Relaxed structures from a DFT study of GeH4 adsorbed on Mo(110), with half a layer of O in threefold hollows (2×1)

They can include metastable forms and reference structures, such as a clean host or a free molecule. Learned potentials proposed many of the starting structures, and made any amorphous part.

A slab (GeH4Mo64O8), relaxed in r2SCAN+rVV10 with the first 32 atoms held:
77
Lattice="10.8912 0 0 -3.6304 10.2683 0 0 0 25" pbc="T T F"
Mo 0.908 1.284 5
Mo 3.63 1.284 5
Mo 6.353 1.284 5
Mo 9.076 1.284 5
Mo 0 3.851 5
Mo 2.723 3.851 5
Mo 5.446 3.851 5
Mo 8.168 3.851 5
Mo -0.908 6.418 5
Mo 1.815 6.418 5
Mo 4.538 6.418 5
Mo 7.261 6.418 5
Mo -1.815 8.985 5
Mo 0.908 8.985 5
Mo 3.63 8.985 5
Mo 6.353 8.985 5
Mo 0 0 7.223
Mo 2.723 0 7.223
Mo 5.446 0 7.223
Mo 8.168 0 7.223
Mo -0.908 2.567 7.223
Mo 1.815 2.567 7.223
Mo 4.538 2.567 7.223
Mo 7.261 2.567 7.223
Mo -1.815 5.134 7.223
Mo 0.908 5.134 7.223
Mo 3.63 5.134 7.223
Mo 6.353 5.134 7.223
Mo -2.723 7.701 7.223
Mo 0 7.701 7.223
Mo 2.723 7.701 7.223
Mo 5.446 7.701 7.223
Mo 3.612 1.306 9.425
Mo 9.054 1.3 9.425
Mo 2.703 3.865 9.43
Mo 8.15 3.864 9.43
Mo 1.796 6.431 9.428
Mo 7.248 6.433 9.437
Mo 0.889 8.999 9.426
Mo 6.344 8.994 9.438
Mo 0.901 1.294 9.48
Mo 6.346 1.291 9.483
Mo -0.009 3.859 9.488
Mo 5.442 3.858 9.481
Mo -0.922 6.435 9.492
Mo 4.532 6.424 9.482
Mo -1.813 8.995 9.484
Mo 3.626 8.992 9.48
Mo 5.341 0.078 11.625
Mo 10.781 0.099 11.605
Mo 4.426 2.645 11.63
Mo 9.872 2.644 11.637
Mo 3.512 5.21 11.629
Mo 8.962 5.215 11.635
Mo 2.6 7.785 11.629
Mo 1.831 2.536 11.7
Mo 7.279 2.535 11.698
Mo 0.921 5.1 11.698
Mo 6.361 5.094 11.689
Mo 0.016 7.671 11.692
Mo 5.436 7.67 11.676
Mo 8.044 7.743 11.713
Mo -0.892 10.233 11.685
Mo 4.553 10.239 11.694
O 1.307 0.904 12.808
O 6.747 0.911 12.812
O 0.388 3.475 12.817
O 5.838 3.472 12.812
O -0.5 6.042 12.821
O 4.934 6.034 12.809
O -1.343 8.639 12.842
O 4.03 8.611 12.811
H 7.036 7.877 13.415
H -2.096 6.672 14.886
Ge 7.601 7.6 14.904
H -2.967 8.993 15.408
H 6.38 6.985 15.57

A slab (GeH4Mo64O8), relaxed in r2SCAN+rVV10 with the first 32 atoms held:
77
Lattice="10.8912 0 0 -3.6304 10.2683 0 0 0 25" pbc="T T F"
Mo 0.908 1.284 5
Mo 3.63 1.284 5
Mo 6.353 1.284 5
Mo 9.076 1.284 5
Mo 0 3.851 5
Mo 2.723 3.851 5
Mo 5.446 3.851 5
Mo 8.168 3.851 5
Mo -0.908 6.418 5
Mo 1.815 6.418 5
Mo 4.538 6.418 5
Mo 7.261 6.418 5
Mo -1.815 8.985 5
Mo 0.908 8.985 5
Mo 3.63 8.985 5
Mo 6.353 8.985 5
Mo 0 0 7.223
Mo 2.723 0 7.223
Mo 5.446 0 7.223
Mo 8.168 0 7.223
Mo -0.908 2.567 7.223
Mo 1.815 2.567 7.223
Mo 4.538 2.567 7.223
Mo 7.261 2.567 7.223
Mo -1.815 5.134 7.223
Mo 0.908 5.134 7.223
Mo 3.63 5.134 7.223
Mo 6.353 5.134 7.223
Mo -2.723 7.701 7.223
Mo 0 7.701 7.223
Mo 2.723 7.701 7.223
Mo 5.446 7.701 7.223
Mo 3.612 1.297 9.43
Mo 9.056 1.298 9.43
Mo 2.71 3.866 9.438
Mo 8.149 3.864 9.428
Mo 1.806 6.427 9.438
Mo 7.242 6.432 9.426
Mo 0.886 9.002 9.425
Mo 6.335 9.007 9.425
Mo 0.904 1.291 9.481
Mo 6.345 1.292 9.488
Mo -0.006 3.857 9.482
Mo 5.431 3.868 9.492
Mo -0.912 6.425 9.48
Mo 4.54 6.428 9.484
Mo -1.822 8.993 9.483
Mo 3.624 8.995 9.48
Mo 5.334 0.078 11.637
Mo 10.779 0.077 11.63
Mo 4.425 2.647 11.635
Mo 9.866 2.642 11.629
Mo 8.953 5.218 11.629
Mo 2.613 7.799 11.605
Mo 8.063 7.78 11.625
Mo 1.823 2.527 11.688
Mo 7.275 2.533 11.698
Mo 0.898 5.103 11.676
Mo 6.37 5.104 11.692
Mo 3.506 5.178 11.713
Mo 0.016 7.672 11.694
Mo 5.461 7.666 11.685
Mo -0.889 10.236 11.698
Mo 4.554 10.237 11.7
O 1.3 0.905 12.812
O 6.742 0.908 12.817
O 0.395 3.467 12.809
O 5.854 3.475 12.821
O -0.508 6.044 12.811
O 5.01 6.072 12.843
O -1.421 8.613 12.812
O 4.03 8.606 12.808
H 2.5 5.311 13.421
H 4.254 4.1 14.891
Ge 3.06 5.029 14.91
H 3.386 6.421 15.418
H 1.84 4.415 15.576

A slab (GeH4Mo64O8), relaxed in r2SCAN+rVV10 with the first 32 atoms held:
77
Lattice="10.8912 0 0 -3.6304 10.2683 0 0 0 25" pbc="T T F"
Mo 0.908 1.284 5
Mo 3.63 1.284 5
Mo 6.353 1.284 5
Mo 9.076 1.284 5
Mo 0 3.851 5
Mo 2.723 3.851 5
Mo 5.446 3.851 5
Mo 8.168 3.851 5
Mo -0.908 6.418 5
Mo 1.815 6.418 5
Mo 4.538 6.418 5
Mo 7.261 6.418 5
Mo -1.815 8.985 5
Mo 0.908 8.985 5
Mo 3.63 8.985 5
Mo 6.353 8.985 5
Mo 0 0 7.223
Mo 2.723 0 7.223
Mo 5.446 0 7.223
Mo 8.168 0 7.223
Mo -0.908 2.567 7.223
Mo 1.815 2.567 7.223
Mo 4.538 2.567 7.223
Mo 7.261 2.567 7.223
Mo -1.815 5.134 7.223
Mo 0.908 5.134 7.223
Mo 3.63 5.134 7.223
Mo 6.353 5.134 7.223
Mo -2.723 7.701 7.223
Mo 0 7.701 7.223
Mo 2.723 7.701 7.223
Mo 5.446 7.701 7.223
Mo 3.61 1.298 9.43
Mo 9.058 1.297 9.43
Mo 2.704 3.864 9.429
Mo 8.156 3.866 9.437
Mo 1.796 6.432 9.426
Mo 7.251 6.427 9.438
Mo 0.89 9.007 9.425
Mo 6.331 9.001 9.425
Mo 0.899 1.291 9.488
Mo 6.349 1.291 9.481
Mo -0.015 3.868 9.492
Mo 5.439 3.857 9.482
Mo -0.906 6.428 9.483
Mo 4.533 6.425 9.48
Mo -1.822 8.995 9.48
Mo 3.623 8.992 9.483
Mo 5.333 0.078 11.63
Mo 10.779 0.076 11.637
Mo 4.42 2.641 11.629
Mo 9.87 2.648 11.634
Mo 3.506 5.218 11.629
Mo 2.618 7.779 11.625
Mo 8.058 7.801 11.605
Mo 1.829 2.533 11.698
Mo 7.268 2.527 11.689
Mo 0.923 5.103 11.692
Mo 6.342 5.102 11.676
Mo 8.952 5.175 11.712
Mo 0.016 7.665 11.685
Mo 5.461 7.671 11.695
Mo -0.892 10.237 11.7
Mo 4.556 10.235 11.698
O 1.295 0.908 12.817
O 6.745 0.905 12.812
O 0.408 3.475 12.821
O 5.84 3.466 12.809
O 4.937 6.043 12.812
O -0.437 6.071 12.842
O -1.415 8.605 12.808
O 4.024 8.612 12.812
H 7.936 5.325 13.406
H -1.204 4.094 14.873
Ge 8.488 5.015 14.896
H -2.091 6.401 15.429
H 7.261 4.384 15.536

A slab (GeH4Mo64O8), relaxed in r2SCAN+rVV10 with the first 32 atoms held:
77
Lattice="10.8912 0 0 -3.6304 10.2683 0 0 0 25" pbc="T T F"
Mo 0.908 1.284 5
Mo 3.63 1.284 5
Mo 6.353 1.284 5
Mo 9.076 1.284 5
Mo 0 3.851 5
Mo 2.723 3.851 5
Mo 5.446 3.851 5
Mo 8.168 3.851 5
Mo -0.908 6.418 5
Mo 1.815 6.418 5
Mo 4.538 6.418 5
Mo 7.261 6.418 5
Mo -1.815 8.985 5
Mo 0.908 8.985 5
Mo 3.63 8.985 5
Mo 6.353 8.985 5
Mo 0 0 7.223
Mo 2.723 0 7.223
Mo 5.446 0 7.223
Mo 8.168 0 7.223
Mo -0.908 2.567 7.223
Mo 1.815 2.567 7.223
Mo 4.538 2.567 7.223
Mo 7.261 2.567 7.223
Mo -1.815 5.134 7.223
Mo 0.908 5.134 7.223
Mo 3.63 5.134 7.223
Mo 6.353 5.134 7.223
Mo -2.723 7.701 7.223
Mo 0 7.701 7.223
Mo 2.723 7.701 7.223
Mo 5.446 7.701 7.223
Mo 3.608 1.3 9.425
Mo 9.058 1.306 9.425
Mo 2.705 3.864 9.43
Mo 8.148 3.865 9.43
Mo 1.802 6.434 9.437
Mo 7.242 6.431 9.428
Mo 0.898 8.994 9.439
Mo 6.335 9 9.426
Mo 0.901 1.291 9.483
Mo 6.347 1.294 9.48
Mo -0.004 3.859 9.481
Mo 5.437 3.858 9.488
Mo -0.914 6.424 9.482
Mo 4.524 6.435 9.492
Mo -1.82 8.992 9.48
Mo 3.632 8.995 9.484
Mo 5.335 0.099 11.605
Mo 10.786 0.078 11.625
Mo 4.426 2.643 11.637
Mo 9.871 2.645 11.63
Mo 3.516 5.217 11.634
Mo 8.958 5.21 11.629
Mo 8.045 7.785 11.629
Mo 1.834 2.534 11.698
Mo 7.276 2.536 11.7
Mo 0.914 5.094 11.69
Mo 6.367 5.1 11.698
Mo -0.01 7.669 11.677
Mo 2.597 7.74 11.715
Mo 5.461 7.671 11.692
Mo -0.892 10.239 11.694
Mo 4.554 10.233 11.684
O 1.301 0.911 12.812
O 6.753 0.904 12.807
O 0.391 3.471 12.812
O 5.833 3.475 12.816
O -0.512 6.034 12.81
O 4.947 6.041 12.822
O -1.417 8.611 12.812
O 4.102 8.641 12.843
H 1.596 7.849 13.416
H 3.372 6.67 14.896
Ge 2.173 7.593 14.904
H 2.489 8.994 15.391
H 0.957 6.979 15.579

A slab (GeH4Mo64O8), relaxed in r2SCAN+rVV10 with the first 32 atoms held:
77
Lattice="10.8912 0 0 -3.6304 10.2683 0 0 0 25" pbc="T T F"
Mo 0.908 1.284 5
Mo 3.63 1.284 5
Mo 6.353 1.284 5
Mo 9.076 1.284 5
Mo 0 3.851 5
Mo 2.723 3.851 5
Mo 5.446 3.851 5
Mo 8.168 3.851 5
Mo -0.908 6.418 5
Mo 1.815 6.418 5
Mo 4.538 6.418 5
Mo 7.261 6.418 5
Mo -1.815 8.985 5
Mo 0.908 8.985 5
Mo 3.63 8.985 5
Mo 6.353 8.985 5
Mo 0 0 7.223
Mo 2.723 0 7.223
Mo 5.446 0 7.223
Mo 8.168 0 7.223
Mo -0.908 2.567 7.223
Mo 1.815 2.567 7.223
Mo 4.538 2.567 7.223
Mo 7.261 2.567 7.223
Mo -1.815 5.134 7.223
Mo 0.908 5.134 7.223
Mo 3.63 5.134 7.223
Mo 6.353 5.134 7.223
Mo -2.723 7.701 7.223
Mo 0 7.701 7.223
Mo 2.723 7.701 7.223
Mo 5.446 7.701 7.223
Mo 3.613 1.297 9.431
Mo 9.056 1.298 9.429
Mo 2.71 3.866 9.437
Mo 8.149 3.864 9.428
Mo 1.807 6.426 9.44
Mo 7.242 6.433 9.425
Mo 0.886 9.001 9.425
Mo 6.335 9.008 9.424
Mo 0.904 1.291 9.481
Mo 6.344 1.291 9.488
Mo -0.008 3.857 9.482
Mo 5.431 3.868 9.491
Mo -0.912 6.424 9.481
Mo 4.54 6.429 9.483
Mo -1.822 8.993 9.483
Mo 3.623 8.995 9.48
Mo 5.333 0.074 11.637
Mo 10.778 0.078 11.629
Mo 9.864 2.643 11.627
Mo 4.423 2.651 11.637
Mo 8.952 5.218 11.628
Mo 2.611 7.799 11.608
Mo 8.062 7.779 11.624
Mo 1.819 2.526 11.688
Mo 7.274 2.533 11.697
Mo 0.897 5.104 11.679
Mo 6.366 5.104 11.691
Mo 3.501 5.167 11.718
Mo 0.014 7.672 11.696
Mo 5.46 7.665 11.682
Mo -0.89 10.236 11.699
Mo 4.553 10.238 11.699
O 1.298 0.904 12.812
O 6.739 0.908 12.816
O 0.391 3.468 12.808
O 5.858 3.474 12.821
O -0.511 6.044 12.812
O 5.005 6.078 12.836
O -1.424 8.613 12.812
O 4.029 8.607 12.806
H 2.522 5.269 13.432
H 4.454 4.307 14.899
Ge 2.986 4.664 14.865
H 2.057 3.486 15.095
H 2.648 5.848 15.758

A slab (GeH4Mo64O8), relaxed in r2SCAN+rVV10 with the first 32 atoms held:
77
Lattice="10.8912 0 0 -3.6304 10.2683 0 0 0 25" pbc="T T F"
Mo 0.908 1.284 5
Mo 3.63 1.284 5
Mo 6.353 1.284 5
Mo 9.076 1.284 5
Mo 0 3.851 5
Mo 2.723 3.851 5
Mo 5.446 3.851 5
Mo 8.168 3.851 5
Mo -0.908 6.418 5
Mo 1.815 6.418 5
Mo 4.538 6.418 5
Mo 7.261 6.418 5
Mo -1.815 8.985 5
Mo 0.908 8.985 5
Mo 3.63 8.985 5
Mo 6.353 8.985 5
Mo 0 0 7.223
Mo 2.723 0 7.223
Mo 5.446 0 7.223
Mo 8.168 0 7.223
Mo -0.908 2.567 7.223
Mo 1.815 2.567 7.223
Mo 4.538 2.567 7.223
Mo 7.261 2.567 7.223
Mo -1.815 5.134 7.223
Mo 0.908 5.134 7.223
Mo 3.63 5.134 7.223
Mo 6.353 5.134 7.223
Mo -2.723 7.701 7.223
Mo 0 7.701 7.223
Mo 2.723 7.701 7.223
Mo 5.446 7.701 7.223
Mo 9.055 1.292 9.412
Mo 8.15 3.862 9.412
Mo 1.806 6.428 9.441
Mo 7.243 6.443 9.415
Mo 0.887 9.002 9.43
Mo 6.337 9.014 9.421
Mo 0.905 1.29 9.477
Mo 3.623 1.297 9.452
Mo 6.329 1.297 9.501
Mo -0.009 3.858 9.467
Mo 2.727 3.864 9.455
Mo 5.433 3.878 9.489
Mo -0.917 6.426 9.474
Mo 4.547 6.443 9.47
Mo -1.819 8.993 9.481
Mo 3.619 8.997 9.483
Mo 10.766 0.073 11.625
Mo 9.847 2.641 11.605
Mo 8.956 5.222 11.609
Mo 2.593 7.787 11.636
Mo 8.053 7.771 11.623
Mo 5.339 0.074 11.661
Mo 1.758 2.522 11.654
Mo 7.285 2.523 11.676
Mo 0.875 5.098 11.689
Mo 6.359 5.093 11.665
Mo 3.495 5.181 11.74
Mo -0.004 7.68 11.694
Mo 5.446 7.651 11.669
Mo -0.908 10.238 11.695
Mo 4.548 10.217 11.693
Mo 4.41 2.588 11.767
O 1.287 0.897 12.807
O 6.762 0.893 12.821
O 0.342 3.455 12.801
O 6.019 3.498 12.844
O -0.539 6.054 12.809
H 2.322 6.125 12.813
O 5.057 6.073 12.844
O -1.444 8.611 12.808
O 4.037 8.603 12.812
H 3.993 2.188 13.599
Ge 3.424 3.743 13.985
H 2.123 3.334 14.675
H 4.463 4.183 15.011

A slab (GeH4Mo64O8), relaxed in rev-vdW-DF2 with the first 32 atoms held:
77
Lattice="10.9054 0 0 -3.6351 10.2817 0 0 0 25.0325" pbc="T T F"
Mo 0.909 1.286 5.006
Mo 3.635 1.286 5.006
Mo 6.361 1.286 5.006
Mo 9.088 1.286 5.006
Mo 0 3.856 5.006
Mo 2.727 3.856 5.006
Mo 5.453 3.856 5.006
Mo 8.179 3.856 5.006
Mo -0.909 6.426 5.006
Mo 1.817 6.426 5.006
Mo 4.544 6.426 5.006
Mo 7.27 6.426 5.006
Mo -1.817 8.997 5.006
Mo 0.909 8.997 5.006
Mo 3.635 8.997 5.006
Mo 6.361 8.997 5.006
Mo 0 0 7.232
Mo 2.727 0 7.232
Mo 5.453 0 7.232
Mo 8.179 0 7.232
Mo -0.909 2.57 7.232
Mo 1.817 2.57 7.232
Mo 4.544 2.57 7.232
Mo 7.27 2.57 7.232
Mo -1.817 5.141 7.232
Mo 0.909 5.141 7.232
Mo 3.635 5.141 7.232
Mo 6.361 5.141 7.232
Mo -2.727 7.711 7.232
Mo 0 7.711 7.232
Mo 2.727 7.711 7.232
Mo 5.453 7.711 7.232
Mo 3.616 1.309 9.435
Mo 9.065 1.303 9.436
Mo 2.705 3.871 9.441
Mo 8.16 3.869 9.441
Mo 1.796 6.439 9.439
Mo 7.257 6.443 9.448
Mo 0.89 9.012 9.437
Mo 6.351 9.006 9.449
Mo 0.902 1.296 9.492
Mo 6.354 1.293 9.495
Mo -0.011 3.863 9.5
Mo 5.448 3.864 9.493
Mo -0.924 6.443 9.503
Mo 4.536 6.432 9.493
Mo -1.818 9.005 9.496
Mo 3.629 9.003 9.493
Mo 5.344 0.087 11.64
Mo 10.794 0.102 11.621
Mo 4.428 2.654 11.645
Mo 3.513 5.224 11.644
Mo 8.971 5.228 11.649
Mo 2.6 7.799 11.645
Mo 1.825 2.546 11.709
Mo 7.282 2.544 11.708
Mo 9.881 2.653 11.652
Mo 0.914 5.113 11.708
Mo 6.361 5.107 11.698
Mo 0.008 7.687 11.701
Mo 5.435 7.683 11.686
Mo 8.05 7.757 11.729
Mo -0.9 10.254 11.694
Mo 4.553 10.257 11.705
O 1.312 0.91 12.832
O 6.761 0.915 12.836
O 0.393 3.483 12.841
O 5.849 3.48 12.835
O 4.942 6.045 12.834
O -0.498 6.054 12.845
O 4.036 8.625 12.835
O -1.341 8.656 12.862
H 7.063 7.816 13.456
H -2.055 6.713 14.997
Ge 7.628 7.628 14.977
H -2.981 9.062 15.421
H 6.403 7.014 15.672

A slab (GeH4Mo64O8), relaxed in vdW-DF2 with the first 32 atoms held:
77
Lattice="11.1831 0 0 -3.7277 10.5435 0 0 0 25.67" pbc="T T F"
Mo 0.932 1.318 5.134
Mo 3.727 1.318 5.134
Mo 6.523 1.318 5.134
Mo 9.319 1.318 5.134
Mo 0 3.954 5.134
Mo 2.796 3.954 5.134
Mo 5.592 3.954 5.134
Mo 8.387 3.954 5.134
Mo -0.932 6.59 5.134
Mo 1.864 6.59 5.134
Mo 4.66 6.59 5.134
Mo 7.456 6.59 5.134
Mo -1.864 9.226 5.134
Mo 0.932 9.226 5.134
Mo 3.727 9.226 5.134
Mo 6.523 9.226 5.134
Mo 0 0 7.417
Mo 2.796 0 7.417
Mo 5.592 0 7.417
Mo 8.387 0 7.417
Mo -0.932 2.636 7.417
Mo 1.864 2.636 7.417
Mo 4.66 2.636 7.417
Mo 7.456 2.636 7.417
Mo -1.864 5.272 7.417
Mo 0.932 5.272 7.417
Mo 3.727 5.272 7.417
Mo 6.523 5.272 7.417
Mo -2.796 7.907 7.417
Mo 0 7.907 7.417
Mo 2.796 7.907 7.417
Mo 5.592 7.907 7.417
Mo 0.929 1.329 9.736
Mo 3.707 1.341 9.676
Mo 6.519 1.325 9.739
Mo 9.297 1.335 9.68
Mo -0.006 3.962 9.743
Mo 2.773 3.972 9.684
Mo 5.591 3.963 9.738
Mo 8.367 3.968 9.681
Mo -0.94 6.604 9.743
Mo 1.842 6.605 9.681
Mo 4.656 6.597 9.738
Mo 7.439 6.61 9.69
Mo -1.866 9.232 9.744
Mo 0.912 9.243 9.679
Mo 3.725 9.233 9.737
Mo 6.511 9.238 9.687
Mo 5.465 0.089 11.937
Mo 11.053 0.093 11.929
Mo 4.525 2.719 11.943
Mo 3.588 5.354 11.946
Mo 9.184 5.352 11.94
Mo 2.653 7.993 11.944
Mo 1.893 2.598 12.015
Mo 7.486 2.594 12.012
Mo 10.119 2.718 11.95
Mo 0.957 5.232 12.015
Mo 6.545 5.224 12.003
Mo 0.03 7.869 12.004
Mo 5.599 7.864 11.992
Mo 8.232 7.965 12.01
Mo -0.899 10.508 11.999
Mo 4.691 10.504 12.011
O 1.34 0.923 13.13
O 6.932 0.925 13.133
O 0.401 3.56 13.139
O 5.996 3.557 13.132
O -0.527 6.198 13.137
O 5.069 6.192 13.131
O 4.137 8.831 13.131
O -1.393 8.867 13.144
H 7.525 7.722 14.118
Ge 7.943 7.932 15.634
H -1.913 7.196 15.848
H -3.115 9.447 15.841
H 6.8 7.328 16.467

A slab (GeH4Mo64O8), relaxed in RPBE with the first 32 atoms held:
77
Lattice="10.9969 0 0 -3.6656 10.3679 0 0 0 25.2425" pbc="T T F"
Mo 0.917 1.297 5.048
Mo 3.665 1.297 5.048
Mo 6.415 1.297 5.048
Mo 9.164 1.297 5.048
Mo 0 3.888 5.048
Mo 2.749 3.888 5.048
Mo 5.499 3.888 5.048
Mo 8.247 3.888 5.048
Mo -0.917 6.48 5.048
Mo 1.833 6.48 5.048
Mo 4.582 6.48 5.048
Mo 7.331 6.48 5.048
Mo -1.833 9.072 5.048
Mo 0.917 9.072 5.048
Mo 3.665 9.072 5.048
Mo 6.415 9.072 5.048
Mo 0 0 7.293
Mo 2.749 0 7.293
Mo 5.499 0 7.293
Mo 8.247 0 7.293
Mo -0.917 2.592 7.293
Mo 1.833 2.592 7.293
Mo 4.582 2.592 7.293
Mo 7.331 2.592 7.293
Mo -1.833 5.184 7.293
Mo 0.917 5.184 7.293
Mo 3.665 5.184 7.293
Mo 6.415 5.184 7.293
Mo -2.749 7.776 7.293
Mo 0 7.776 7.293
Mo 2.749 7.776 7.293
Mo 5.499 7.776 7.293
Mo 3.645 1.312 9.522
Mo 9.143 1.312 9.522
Mo 2.728 3.904 9.522
Mo 8.227 3.904 9.522
Mo 1.812 6.496 9.522
Mo 7.31 6.496 9.522
Mo 0.896 9.088 9.522
Mo 6.394 9.088 9.522
Mo 0.91 1.304 9.577
Mo 6.409 1.304 9.577
Mo -0.006 3.896 9.577
Mo 5.492 3.896 9.577
Mo -0.922 6.488 9.577
Mo 4.576 6.488 9.577
Mo -1.839 9.08 9.577
Mo 3.66 9.08 9.577
Mo 5.387 0.088 11.738
Mo 10.885 0.088 11.738
Mo 4.47 2.68 11.738
Mo 9.969 2.68 11.738
Mo 3.554 5.272 11.738
Mo 9.052 5.272 11.738
Mo 2.637 7.864 11.738
Mo 8.136 7.864 11.738
Mo 1.844 2.564 11.807
Mo 7.342 2.564 11.807
Mo 0.928 5.156 11.807
Mo 6.426 5.156 11.807
Mo 0.011 7.748 11.807
Mo 5.51 7.748 11.807
Mo -0.905 10.34 11.807
Mo 4.593 10.34 11.807
O 1.324 0.92 12.941
O 6.822 0.92 12.941
O 0.407 3.512 12.941
O 5.906 3.512 12.941
O -0.509 6.104 12.941
O 4.989 6.104 12.941
O -1.426 8.696 12.942
O 4.073 8.696 12.941
H 7.255 8.44 16.169
H -1.512 7.494 16.837
H -1.869 9.984 16.818
Ge -2.527 8.622 17.097
H -2.995 8.566 18.563

A slab (GeH4Mo64O8), relaxed in rev-vdW-DF2 with the first 32 atoms held:
77
Lattice="10.9054 0 0 -3.6351 10.2817 0 0 0 25.0325" pbc="T T F"
Mo 0.909 1.286 5.006
Mo 3.635 1.286 5.006
Mo 6.361 1.286 5.006
Mo 9.088 1.286 5.006
Mo 0 3.856 5.006
Mo 2.727 3.856 5.006
Mo 5.453 3.856 5.006
Mo 8.179 3.856 5.006
Mo -0.909 6.426 5.006
Mo 1.817 6.426 5.006
Mo 4.544 6.426 5.006
Mo 7.27 6.426 5.006
Mo -1.817 8.997 5.006
Mo 0.909 8.997 5.006
Mo 3.635 8.997 5.006
Mo 6.361 8.997 5.006
Mo 0 0 7.232
Mo 2.727 0 7.232
Mo 5.453 0 7.232
Mo 8.179 0 7.232
Mo -0.909 2.57 7.232
Mo 1.817 2.57 7.232
Mo 4.544 2.57 7.232
Mo 7.27 2.57 7.232
Mo -1.817 5.141 7.232
Mo 0.909 5.141 7.232
Mo 3.635 5.141 7.232
Mo 6.361 5.141 7.232
Mo -2.727 7.711 7.232
Mo 0 7.711 7.232
Mo 2.727 7.711 7.232
Mo 5.453 7.711 7.232
Mo 3.621 1.31 9.425
Mo 9.069 1.302 9.446
Mo 2.705 3.866 9.425
Mo 1.795 6.444 9.429
Mo 0.888 9.019 9.428
Mo 6.349 9.008 9.45
Mo 0.894 1.294 9.496
Mo 6.355 1.289 9.487
Mo -0.024 3.868 9.509
Mo 5.448 3.861 9.48
Mo 8.171 3.869 9.463
Mo -0.924 6.45 9.511
Mo 4.539 6.434 9.485
Mo 7.264 6.436 9.455
Mo -1.809 9.018 9.473
Mo 3.628 9.006 9.493
Mo 5.349 0.097 11.631
Mo 10.79 0.1 11.646
Mo 4.424 2.663 11.627
Mo 3.496 5.221 11.624
Mo 2.599 7.802 11.635
Mo 1.826 2.538 11.693
Mo 7.251 2.55 11.709
Mo 9.904 2.637 11.684
Mo 0.914 5.108 11.688
Mo 6.305 5.111 11.673
Mo -0.009 7.672 11.686
Mo 5.424 7.699 11.696
Mo 8.042 7.774 11.712
Mo -0.903 10.242 11.682
Mo 4.549 10.262 11.712
Mo 8.957 5.234 11.788
O 1.318 0.903 12.827
O 6.75 0.896 12.844
O 0.457 3.469 12.848
O 5.826 3.466 12.839
H 8.701 3.533 12.835
O 4.893 6.053 12.814
O 4.015 8.629 12.834
O -0.354 6.066 12.895
O -1.324 8.659 12.855
H 7.179 7.784 13.416
Ge 7.871 6.259 14.003
H 6.592 5.846 14.765
H -1.961 6.71 15.019

A slab (GeH4Mo64O8), relaxed in vdW-DF2 with the first 32 atoms held:
77
Lattice="11.1831 0 0 -3.7277 10.5435 0 0 0 25.67" pbc="T T F"
Mo 0.932 1.318 5.134
Mo 3.727 1.318 5.134
Mo 6.523 1.318 5.134
Mo 9.319 1.318 5.134
Mo 0 3.954 5.134
Mo 2.796 3.954 5.134
Mo 5.592 3.954 5.134
Mo 8.387 3.954 5.134
Mo -0.932 6.59 5.134
Mo 1.864 6.59 5.134
Mo 4.66 6.59 5.134
Mo 7.456 6.59 5.134
Mo -1.864 9.226 5.134
Mo 0.932 9.226 5.134
Mo 3.727 9.226 5.134
Mo 6.523 9.226 5.134
Mo 0 0 7.417
Mo 2.796 0 7.417
Mo 5.592 0 7.417
Mo 8.387 0 7.417
Mo -0.932 2.636 7.417
Mo 1.864 2.636 7.417
Mo 4.66 2.636 7.417
Mo 7.456 2.636 7.417
Mo -1.864 5.272 7.417
Mo 0.932 5.272 7.417
Mo 3.727 5.272 7.417
Mo 6.523 5.272 7.417
Mo -2.796 7.907 7.417
Mo 0 7.907 7.417
Mo 2.796 7.907 7.417
Mo 5.592 7.907 7.417
Mo 0.92 1.328 9.739
Mo 3.714 1.345 9.664
Mo 6.52 1.322 9.731
Mo 9.301 1.333 9.686
Mo 2.774 3.966 9.665
Mo 5.59 3.961 9.723
Mo 8.382 3.966 9.703
Mo 1.842 6.609 9.668
Mo 4.658 6.599 9.724
Mo 7.454 6.601 9.7
Mo -1.856 9.245 9.726
Mo 3.723 9.236 9.734
Mo 6.517 9.237 9.693
Mo 0.912 9.251 9.665
Mo -0.025 3.969 9.755
Mo -0.946 6.616 9.759
Mo 5.47 0.095 11.925
Mo 11.05 0.103 11.946
Mo 4.519 2.726 11.923
Mo 3.567 5.348 11.922
Mo 2.649 7.999 11.93
Mo 1.888 2.592 11.994
Mo 7.451 2.598 12.008
Mo 10.14 2.695 11.983
Mo 0.953 5.227 11.989
Mo 6.473 5.228 11.962
Mo 0.016 7.861 11.984
Mo 5.572 7.878 11.982
Mo 8.226 7.945 12.039
Mo -0.902 10.497 11.984
Mo 4.686 10.51 12.015
Mo 9.148 5.363 12.107
O 1.347 0.912 13.124
O 6.914 0.903 13.139
O 0.467 3.546 13.143
O 5.97 3.541 13.129
H 8.946 3.611 13.145
O 5.024 6.194 13.108
O 4.12 8.832 13.126
O -1.352 8.878 13.146
O -0.356 6.219 13.189
H 7.534 7.876 13.884
Ge 8.127 6.361 14.454
H 6.851 5.934 15.224
H -1.973 6.796 15.472
